Relaxed structures: Hg0.125Cd0.5625Mg0.3125S0.5625Se0.4375/MgS0.5Se0.3125Te0.1875 on Cd0.5Mg0.5Se(001)

Each layer is strained to the substrate's lattice, and an alloy is one quasirandom cell.

Bulk Hg0.125Cd0.5625Mg0.3125S0.5625Se0.4375, strained in its (001) plane (9 Cd, 2 Hg, 5 Mg, 9 S and 7 Se atoms), relaxed in r2SCAN+rVV10:
32
Lattice="8.5206 0 0 0 8.5206 0 0 0 11.4785" pbc="T T T"
Cd 4.191 0.021 0.609
Hg 0.066 0.011 0.656
Cd 4.238 4.237 0.732
Mg 0.001 4.317 0.779
S 2.081 4.223 2.105
S 6.423 4.273 2.054
Se 6.361 8.502 2.124
S 2.165 0.036 2.168
Mg 2.11 2.154 3.443
Cd 6.418 2.207 3.54
Cd 2.17 6.369 3.52
Cd 6.358 6.303 3.59
Se 4.192 2.159 4.945
Se 0.078 2.232 5.012
S 4.247 6.335 5.008
Se 0.021 6.309 5.078
Cd 4.267 8.464 6.392
Cd 0.002 0.032 6.465
Cd 4.259 4.287 6.524
Mg 0.001 4.249 6.611
S 2.102 4.182 7.903
S 6.418 4.212 7.92
Se 2.159 0.038 7.986
Se 6.37 0.032 7.989
Mg 2.204 2.212 9.355
Mg 6.315 2.211 9.356
Hg 2.111 6.288 9.372
Cd 6.402 6.31 9.4
S 4.253 2.172 10.692
Se 0.006 2.257 10.703
S 4.26 6.349 10.789
S 8.517 6.306 10.836

Bulk MgS0.5Se0.3125Te0.1875, strained in its (001) plane (16 Mg, 8 S, 5 Se and 3 Te atoms), relaxed in r2SCAN+rVV10:
32
Lattice="8.5206 0 0 0 8.5206 0 0 0 11.2879" pbc="T T T"
Mg 4.2 4.268 0.583
Mg 4.259 8.518 0.647
Mg 0.061 4.431 0.812
Mg 0.002 8.352 0.872
S 2.214 4.295 2.035
Se 6.311 4.295 2.047
S 2.214 8.478 2.029
S 6.311 8.486 2.025
Mg 2.245 2.12 3.261
Mg 6.255 2.049 3.359
Mg 2.337 6.39 3.354
Mg 6.204 6.471 3.427
Te 0.02 2.109 4.885
Se 4.222 2.12 4.912
Te 0.032 6.41 4.872
S 4.244 6.427 4.886
Mg 4.26 4.371 6.243
Mg 4.177 8.442 6.308
Mg 0.002 4.262 6.573
Mg 0.058 8.519 6.627
Se 6.295 4.307 7.849
S 2.217 8.472 7.832
Se 6.291 8.451 7.827
Se 2.233 4.31 7.852
Mg 2.328 2.049 9.116
Mg 6.194 2.104 9.176
Mg 2.16 6.472 9.288
Mg 6.372 6.39 9.384
Te 0.022 2.108 10.616
S 4.239 2.107 10.641
S 0.03 6.414 10.633
S 4.238 6.416 10.637

A superlattice of the two layers (14 Cd, 3 Hg, 31 Mg, 25 S, 18 Se and 5 Te atoms), relaxed in r2SCAN:
96
Lattice="8.5206 0 0 0 8.5206 0 0 0 34.1917" pbc="T T T"
Cd 4.24 4.277 0.602
Cd 4.176 8.489 0.607
Hg 0.103 0 0.704
Mg 0.012 4.275 0.918
S 2.147 4.216 2.125
S 6.369 4.28 2.061
Se 6.345 8.49 2.137
S 2.2 0.022 2.231
Mg 2.147 2.146 3.474
Cd 6.383 2.199 3.546
Cd 6.337 6.306 3.621
Cd 2.181 6.353 3.572
Se 0.072 2.231 4.998
Se 4.193 2.159 5.004
Se 0.01 6.294 5.102
S 4.247 6.337 5.073
Cd 8.519 0.034 6.472
Cd 4.262 8.469 6.451
Mg 8.519 4.227 6.625
Cd 4.258 4.285 6.577
S 2.085 4.182 7.935
S 6.43 4.212 7.95
Se 2.139 0.048 8.028
Se 6.381 0.041 8.03
Mg 2.187 2.224 9.394
Mg 6.326 2.223 9.388
Hg 2.1 6.29 9.406
Cd 6.407 6.31 9.431
S 4.253 2.195 10.708
Se 0 2.28 10.746
S 4.26 6.345 10.823
S 8.511 6.297 10.884
Hg 0.046 0.019 12.147
Cd 4.197 0.037 12.092
Cd 4.247 4.237 12.261
Mg 0.009 4.32 12.319
Se 6.352 0.005 13.627
S 2.16 0.055 13.633
S 2.082 4.22 13.646
S 6.434 4.272 13.608
Mg 2.104 2.129 14.956
Cd 2.162 6.409 15.002
Cd 6.437 2.201 15.1
Cd 6.352 6.333 15.105
Se 4.174 2.136 16.463
S 4.225 6.391 16.515
Se 0.104 2.123 16.577
Se 0.029 6.4 16.582
Mg 4.181 4.314 17.805
Mg 4.247 8.472 17.817
Mg 0.08 4.263 17.995
Mg 0.014 8.52 18.025
Se 6.321 4.272 19.219
S 2.209 8.503 19.213
S 6.316 8.51 19.18
S 2.205 4.28 19.253
Mg 2.274 2.12 20.476
Mg 6.25 2.051 20.537
Mg 2.296 6.402 20.53
Mg 6.221 6.471 20.576
S 4.242 6.415 22.028
Te 0.02 2.107 22.055
Se 4.24 2.103 22.112
Te 0.014 6.416 22.058
Mg 4.26 4.36 23.407
Mg 4.187 8.415 23.481
Mg 0 4.261 23.732
Mg 0.068 0.002 23.798
Se 2.228 4.31 25.007
Se 6.294 4.312 25.006
S 2.222 8.469 24.993
Se 6.299 8.467 24.987
Mg 2.327 2.055 26.263
Mg 6.197 2.12 26.336
Mg 2.155 6.466 26.44
Mg 6.374 6.4 26.516
Te 0.024 2.097 27.768
S 4.235 2.096 27.786
S 0.026 6.422 27.759
S 4.238 6.423 27.761
Mg 4.194 4.275 28.969
Mg 4.257 8.502 29.079
Mg 0.072 4.441 29.207
Mg 0.006 8.336 29.305
S 2.218 4.31 30.421
Se 6.311 4.313 30.424
S 2.209 8.466 30.463
S 6.315 8.463 30.461
Mg 2.234 2.138 31.638
Mg 6.281 2.068 31.719
Mg 2.35 6.375 31.781
Mg 6.177 6.446 31.872
Se 4.23 2.118 33.235
Te 0.022 2.236 33.266
Te 0.032 6.295 33.262
S 4.228 6.388 33.324
